Relaxed structures from a DFT study of Ga on Hf's site near the interface of amorphous HfO2 on amorphous InGaZn4O7

They can include metastable forms and reference structures, such as a clean host or a free molecule. Learned potentials proposed many of the starting structures, and made any amorphous part.

A periodic cell (Ga23Hf79In22O314Zn88, net moment 1 μB), relaxed in HSE06:
526
Lattice="11 11 0 -11 11 0 0 0 26.5684" pbc="T T T"
O -6.605 8.625 0.11
O 4.399 8.62 0.097
O -0.051 7.112 0.544
O -0.048 18.122 0.537
O 2.953 6.483 0.633
O 2.948 17.497 0.643
In 1.476 2.515 0.835
O -4.22 8.976 0.897
O 6.789 8.975 0.883
O -1.281 9.497 0.885
In 1.467 13.519 0.852
O -1.273 20.504 0.856
Zn 0.16 10.792 1.048
Zn 0.179 21.789 1.036
Zn -3.658 7.106 1.103
Zn -3.656 18.103 1.088
O -4.833 5.549 1.315
O -4.829 16.545 1.31
Zn -8.14 8.39 1.398
Zn 2.861 8.385 1.376
Zn -5.11 12.799 1.417
Zn 5.907 12.796 1.408
O 1.298 4.479 1.458
O -9.141 9.972 1.543
O 1.865 9.975 1.486
In 7.998 10.518 1.538
O -5.848 10.985 1.501
O 5.16 10.983 1.492
O 1.302 15.484 1.465
In -3.011 10.516 1.557
Zn 4.412 6.015 1.937
Zn 4.412 17.029 1.946
O -0.127 1.591 2.007
O -0.135 12.588 2.022
Zn -0.824 7.916 2.186
Zn -7.679 11.078 2.184
Zn 3.324 11.077 2.159
Zn -0.827 18.923 2.171
O -3.187 12.434 2.282
O 7.826 12.434 2.269
Zn -5.45 9.175 2.473
Zn 5.555 9.179 2.456
O -8.377 12.884 2.475
O 2.621 12.875 2.478
O -5.616 14.237 2.586
O 5.397 14.225 2.589
O -2.11 4.121 2.692
Zn -4.091 4.37 2.704
O -2.114 15.115 2.697
Zn -4.094 15.37 2.706
Ga -1.692 2.362 2.753
O -2.568 7.239 2.785
O -6.748 7.831 2.836
O 4.257 7.832 2.812
Ga -1.702 13.356 2.768
O -2.567 18.237 2.772
Zn 1.474 5.173 3.215
Zn 1.478 16.182 3.215
O 3.455 5.458 3.618
O -3.945 9.958 3.57
O 7.06 9.961 3.553
O 3.46 16.451 3.617
Zn 0.987 1.853 3.721
O 0.114 6.498 3.669
Zn 0.986 12.855 3.726
In -7.267 14.225 3.745
In 3.736 14.221 3.735
O 0.111 17.5 3.666
O -0.721 9.157 3.932
O -0.735 20.162 3.914
O -7.016 10.582 4.029
O 3.988 10.57 4.004
In -1.963 5.697 4.132
In -1.964 16.699 4.125
O 1.729 3.539 4.446
Zn -2.785 8.654 4.412
Zn 8.207 8.65 4.39
Zn -5.217 11.221 4.406
Zn 5.784 11.218 4.394
O 1.731 14.542 4.438
O -1.035 1.876 4.49
Ga 3.698 7.127 4.502
O -1.04 12.87 4.502
Ga 3.678 18.11 4.528
O -3.921 4.877 4.627
O 2.211 8.336 4.622
O -3.923 15.88 4.628
O 2.201 19.34 4.611
Zn -0.855 10.931 4.725
Zn 10.137 10.936 4.711
Ga 0.416 7.931 4.791
Ga 0.406 18.943 4.777
O -5.99 13.083 5.048
O 5.005 13.077 5.045
O -9.729 11.303 5.112
O 1.284 11.308 5.106
Ga -8.266 10.033 5.188
Ga 2.744 10.037 5.179
Zn -4.642 14.372 5.512
Zn 6.351 14.369 5.504
O -2.727 7.184 5.676
O -5.946 7.402 5.695
O 5.057 7.407 5.685
O -2.732 18.191 5.663
O -0.979 4.941 5.867
Zn 1.023 15.669 5.931
O -0.978 15.95 5.862
Zn 1.017 4.649 5.952
Zn -1.446 3.045 6.096
Zn -4.48 6.147 6.089
O -2.095 10.429 6.121
O 8.913 10.446 6.12
Zn -1.445 14.052 6.1
Zn -4.486 17.146 6.093
O 2.282 6.025 6.417
O -4.988 10.862 6.394
O 6.024 10.859 6.38
O 2.311 17.048 6.37
O 0.055 7.919 6.584
O 0.057 18.935 6.573
Ga 1.178 1.328 6.678
Ga 1.186 12.34 6.666
O -3.238 13.424 6.749
O 7.761 13.427 6.747
Zn -5.637 8.99 6.77
Zn 5.352 8.994 6.773
Zn -6.337 12.319 6.783
Zn 4.666 12.297 6.776
O -7.685 9.516 6.892
O 3.346 9.572 6.883
Ga -3.313 11.514 6.949
O 0.443 13.975 6.935
O -5.649 15.517 6.913
O 5.36 15.522 6.907
O 0.432 2.961 6.961
Ga 7.687 11.518 6.953
In -1.54 6.546 7.334
In -1.55 17.561 7.319
Zn -0.826 9.556 7.365
O -8.151 12.127 7.42
O 2.849 12.159 7.433
Zn -0.829 20.568 7.359
Zn 3.684 5.268 7.522
Zn 3.695 16.284 7.503
Zn 1.919 7.557 7.641
Zn 1.955 18.603 7.59
O 0.135 11.267 7.732
O 0.136 0.266 7.761
O -3.362 5.518 8.005
O -3.379 16.533 8
O -4.642 8.338 8.366
O 6.326 8.342 8.375
In -4.431 14.665 8.448
In 6.581 14.658 8.434
Ga -8.327 10.437 8.479
Ga 2.673 10.45 8.473
O -5.763 13.022 8.527
O 5.25 13.018 8.508
Zn 0.645 14.886 8.729
O -0.334 16.568 8.737
O -1.621 19.387 8.742
Zn 0.64 3.864 8.766
O -0.34 5.543 8.763
O -1.603 8.384 8.758
O 1.483 9.062 8.84
O -3.293 11.254 8.756
O 7.712 11.259 8.76
O 2.606 4.124 8.949
O 3.502 6.872 8.904
O 2.608 15.135 8.932
O 3.514 17.879 8.886
O 1.485 20.047 8.857
Zn 3.325 13.344 9.218
Zn -7.681 13.338 9.255
Ga 0.275 0.907 9.493
Zn -6.345 8.339 9.468
Zn 4.618 8.347 9.5
Ga 0.253 11.908 9.461
In -4.231 6.442 9.634
O -6.778 10.237 9.588
O 4.199 10.25 9.61
Zn -5.223 11.507 9.586
Zn 5.748 11.534 9.625
In -4.276 17.456 9.625
In -3.28 9.331 9.814
In 7.688 9.335 9.803
O -8.924 11.736 9.847
O 2.051 11.752 9.847
O -0.297 13.58 9.826
O -0.242 2.57 9.927
O 5.372 15.89 10.048
O -5.641 15.883 10.054
In -0.057 8.93 10.287
In -0.085 19.913 10.261
O 10.143 10.846 10.414
O -0.881 10.857 10.395
Zn -2.739 12.351 10.447
Zn 8.276 12.355 10.437
O -3.636 14.113 10.418
O 7.38 14.118 10.409
In 3.308 5.482 10.491
Ga -0.7 5.896 10.508
In 3.329 16.494 10.467
Ga -0.737 16.91 10.468
O -2.554 6.093 10.914
O -4.91 7.972 10.864
O 6.067 7.986 10.878
O -2.582 17.108 10.886
O 0.543 7.122 11.046
O -4.078 10.97 11.097
O 6.92 10.983 11.096
O -6.963 13.096 11.095
O 4.077 13.098 11.052
O 0.503 18.122 11.078
Zn -5.442 14.324 11.383
Zn 5.586 14.347 11.38
O -2.057 8.838 11.505
In -7.607 10.986 11.526
In 3.319 10.984 11.541
O -2.082 19.846 11.482
Zn -2.543 4.233 11.65
Zn -2.588 15.264 11.65
O -0.583 15.555 11.723
O -0.551 4.539 11.765
Zn -0.235 13.628 11.784
Zn -0.187 2.605 11.916
O -9.347 9.814 11.926
O 1.59 9.806 11.94
O 2.312 4.569 12.118
O 3.703 6.924 12.064
O 2.304 15.626 12.096
O 3.727 17.912 12.081
Zn 2.07 18.954 12.123
Zn 2.039 7.947 12.164
Zn -1.586 10.6 12.247
Zn 9.378 10.598 12.237
O -1.912 12.591 12.304
O 9.084 12.589 12.299
Zn 2.751 13.688 12.404
Zn -8.287 13.618 12.539
Zn -2.725 18.375 12.549
Zn -2.684 7.356 12.576
Ga -5.814 7.955 12.558
Ga 5.153 7.955 12.589
O -6.258 9.733 12.567
O 4.707 9.748 12.572
Zn 6.351 10.795 12.937
Zn -4.625 10.794 12.956
O 1.03 12.846 12.983
Zn 0.626 5.363 13.149
Zn 0.559 16.479 13.068
O 0.999 1.816 13.217
O -5.846 15 13.183
O 5.167 15.034 13.18
O 6.523 7.022 13.44
O -4.472 7.038 13.458
O -7.236 11.925 13.474
O 3.729 11.955 13.464
O -2.79 4.08 13.579
Zn 3.491 5.065 13.649
Zn -9.958 10.874 13.562
O -2.817 15.105 13.577
Zn 3.502 16.128 13.636
Zn 1.032 10.877 13.695
O 1.378 7.122 13.78
O -4.452 12.618 13.792
O 6.532 12.623 13.777
O 1.391 18.185 13.762
O -1.446 6.617 13.922
O -0.797 9.968 13.888
Ga -2.729 13.273 13.867
Ga 8.272 13.251 13.868
O -1.446 17.674 13.877
O -0.791 20.999 13.87
Zn -4.475 5.077 14.019
Zn -4.518 16.075 14.021
Zn -0.272 8.103 14.337
O -3.819 9.596 14.293
O 7.162 9.592 14.268
Zn -0.272 19.15 14.317
O 2.964 14.228 14.4
O 2.966 3.194 14.48
Zn -6.944 10.305 14.649
Zn 4.074 10.291 14.617
O -0.052 15.296 14.637
O 0.037 4.197 14.706
O -6.53 8.291 14.746
O 4.52 8.255 14.721
Hf -6.188 13.259 14.705
Hf 4.809 13.255 14.683
O 2.177 9.761 14.893
O -8.92 9.919 14.954
Hf 1.145 13.714 14.989
Ga 1.257 2.835 15.132
O -1.69 12.541 15.191
O 9.244 12.453 15.191
Hf -1.711 16.274 15.348
Hf -1.649 5.184 15.361
O 3.17 5.832 15.404
Hf 2.569 7.758 15.398
Hf -2.252 10.338 15.386
Hf 8.713 10.342 15.361
O 3.085 16.815 15.449
Hf 2.571 18.756 15.394
Hf -4.463 7.85 15.537
Hf 6.498 7.855 15.532
O -3.686 5.894 15.636
O 0.969 11.887 15.613
O -3.716 16.917 15.631
O -6.223 11.723 16.047
O 4.765 11.72 16.032
O -5.821 14.816 16.023
O 5.105 14.804 16.031
O -2.528 8.362 16.125
O 0.64 19.003 16.146
O -2.536 19.358 16.118
O 0.891 1.276 16.191
O -2.801 3.731 16.226
O 0.645 7.956 16.158
O -2.778 14.784 16.25
O -0.75 10.006 16.633
O 7.512 11.436 16.576
O -3.456 11.48 16.554
O -0.758 21.03 16.592
O 1.854 3.542 16.85
O 1.844 14.34 16.808
Hf -9.742 10.262 16.861
Hf 1.305 10.298 16.874
O -5.614 6.583 16.993
O 5.37 6.57 17.014
O -5.117 9.115 17.005
O 5.867 9.111 17.015
Hf 3.452 4.732 17.084
O -1.177 6.026 17.136
Hf 3.392 15.667 17.131
O -1.157 17.05 17.124
O -8.109 8.79 17.168
O 2.9 8.79 17.181
Hf 8.718 13.04 17.232
Hf -2.256 13.081 17.229
Hf -4.388 4.715 17.37
Hf -4.378 15.723 17.386
Hf -0.892 8.036 17.471
Hf -0.922 19.052 17.453
Hf -5.142 11.083 17.672
Hf 5.827 11.086 17.682
O -8.918 11.743 17.985
O -0.778 3.525 18.063
O 1.947 11.716 18.084
O -0.741 14.527 18.067
Hf -6.519 7.946 18.164
Hf 4.468 7.945 18.185
O -0.859 1.032 18.318
O 2.991 6.259 18.334
O -0.84 12.046 18.299
O -3.742 13.876 18.336
O 7.248 13.873 18.339
O 2.99 17.252 18.334
Hf 0.894 2.392 18.356
Hf 0.914 13.322 18.514
O -6.099 15.271 18.495
O 4.887 15.274 18.491
O 0.334 9.4 18.646
O 0.36 20.401 18.61
O -3.326 5.827 18.747
O -3.3 16.85 18.748
O -2.244 8.671 18.92
O -2.232 19.683 18.923
O -6.267 9.889 18.957
O 4.721 9.888 18.974
O -3.501 11.299 19.012
O 7.483 11.318 19.027
Hf -1.454 5.125 19.192
O -5.904 12.494 19.208
O 5.072 12.497 19.211
O 2.321 14.82 19.207
Hf -1.437 16.109 19.198
O 2.299 3.79 19.263
O 0.291 6.862 19.324
O 0.309 17.88 19.345
Hf -1.639 10.613 19.567
Hf 9.34 10.634 19.58
O -5.376 7.441 19.822
O 5.632 7.432 19.826
Hf 1.846 5.676 20.078
Hf -6.826 14.237 20.072
Hf 4.182 14.235 20.082
Hf 1.849 16.687 20.093
Hf -3.344 7.693 20.287
Hf 7.66 7.683 20.281
Hf -3.797 12.993 20.321
Hf 7.206 13.006 20.349
O 0.652 1.985 20.419
O -2.344 3.643 20.39
Hf 1.063 8.771 20.376
O -2.35 14.647 20.381
Hf 1.062 19.767 20.36
O -8.616 10.34 20.483
O 0.631 13.009 20.516
O 2.742 7.578 20.634
O 2.388 10.315 20.576
Hf -6.637 10.973 20.552
Hf 4.344 10.977 20.564
O 2.737 18.583 20.649
O -0.052 4.681 20.713
O -0.051 15.683 20.728
O -2.016 12.131 20.839
O -2.019 6.408 20.925
O 8.985 12.139 20.866
O -2.013 17.409 20.932
O -0.132 21.334 21.033
O -0.129 10.344 21.053
O -5.113 14.415 21.104
O 5.883 14.437 21.101
O 3.578 5.017 21.184
O -7.654 12.662 21.178
O 3.323 12.674 21.183
O 3.564 16.004 21.188
O -2.651 9.518 21.283
O 8.335 9.52 21.283
O -4.836 11.515 21.424
O 6.146 11.517 21.429
Hf -0.918 2.744 21.504
Hf -0.989 13.74 21.568
Hf -6.312 7.388 21.664
Hf 4.686 7.376 21.66
Hf -9.418 11.729 21.784
Hf 1.573 11.721 21.838
O -6.295 9.448 21.888
O 4.707 9.438 21.886
O -4.294 7.989 22.149
O -0.052 7.987 22.062
O 6.708 7.976 22.145
O -0.051 18.991 22.056
O 1.393 5.941 22.305
O 1.397 16.944 22.314
Hf -0.787 5.889 22.457
Hf -0.78 16.898 22.466
O -5.264 5.897 22.641
O 5.741 5.886 22.647
Hf -4.403 10.038 22.708
Hf 6.587 10.031 22.703
O -3.155 13.533 22.657
O 7.771 13.509 22.664
Hf -1.117 9.859 22.846
Hf -1.132 20.855 22.823
O -0.143 1.179 22.894
O 1.727 3.272 22.934
O -0.162 12.168 22.94
O -9.339 9.729 22.953
O 1.612 9.728 23.008
O 1.74 14.271 22.98
Hf -4.466 15.068 22.959
Hf 6.528 15.076 22.974
Hf 2.951 4.691 23.126
Hf 2.957 15.698 23.14
O -0.711 3.934 23.16
O -0.7 14.947 23.191
O -2.729 5.493 23.429
O 3.558 7.274 23.351
O -2.727 16.486 23.429
O 3.559 18.267 23.352
Hf 1.535 18.725 23.439
Hf 1.529 7.71 23.454
O -2.719 10.884 23.553
O 8.277 10.874 23.553
O -6.388 14.491 23.621
O 4.615 14.494 23.635
O -8.642 12.012 23.749
O -2.17 8.272 23.783
O 2.35 11.998 23.781
O -2.165 19.263 23.771
Hf -3.893 7.082 24.09
Hf -3.891 18.075 24.084
O -5.272 11.602 24.224
O 5.718 11.59 24.229
Hf 0.539 2.473 24.46
O -0.045 6.724 24.469
O -4.946 8.896 24.489
O 6.058 8.889 24.483
Hf 0.539 13.476 24.489
O -0.035 17.729 24.466
Hf -3.245 12.509 24.638
Hf 7.748 12.512 24.619
O -0.228 9.673 24.742
O -0.202 20.66 24.693
O 2.454 5.679 24.849
Hf -6.944 12.89 24.837
Zn -1.862 4.133 24.871
Hf -9.157 10.447 24.946
Hf 4.05 12.891 24.851
Zn -1.867 15.14 24.882
O 2.463 16.677 24.867
Hf 1.832 10.437 24.995
O -3.828 14.573 24.952
O 7.185 14.585 24.964
O -1.456 2.095 25.062
O -1.463 13.108 25.096
O -5.405 6.126 25.249
O 5.599 6.123 25.25
O 2.145 8.416 25.27
O 2.158 19.432 25.251
Hf 3.908 7.162 25.449
Hf -7.096 7.169 25.455
O 2.389 2.906 25.577
Hf -1.152 8.097 25.64
O 2.391 13.903 25.603
Hf -1.144 19.101 25.625
O -0.016 4.11 25.712
O -7.342 11.027 25.727
O 3.658 11.029 25.744
O -0.017 15.113 25.734
O -2.813 7.004 25.904
O -2.8 17.999 25.895
O 0.823 0.876 26.025
Hf -5.443 10.192 26.046
Hf 5.561 10.193 26.035
O 0.811 11.886 26.047
Zn -5.094 15.402 26.249
O -3.718 11.39 26.301
O 7.28 11.395 26.293
Zn 5.91 15.407 26.255
Hf 1.087 5.639 26.389
O -5.901 13.607 26.365
O 5.107 13.61 26.365
Hf 1.089 16.643 26.396
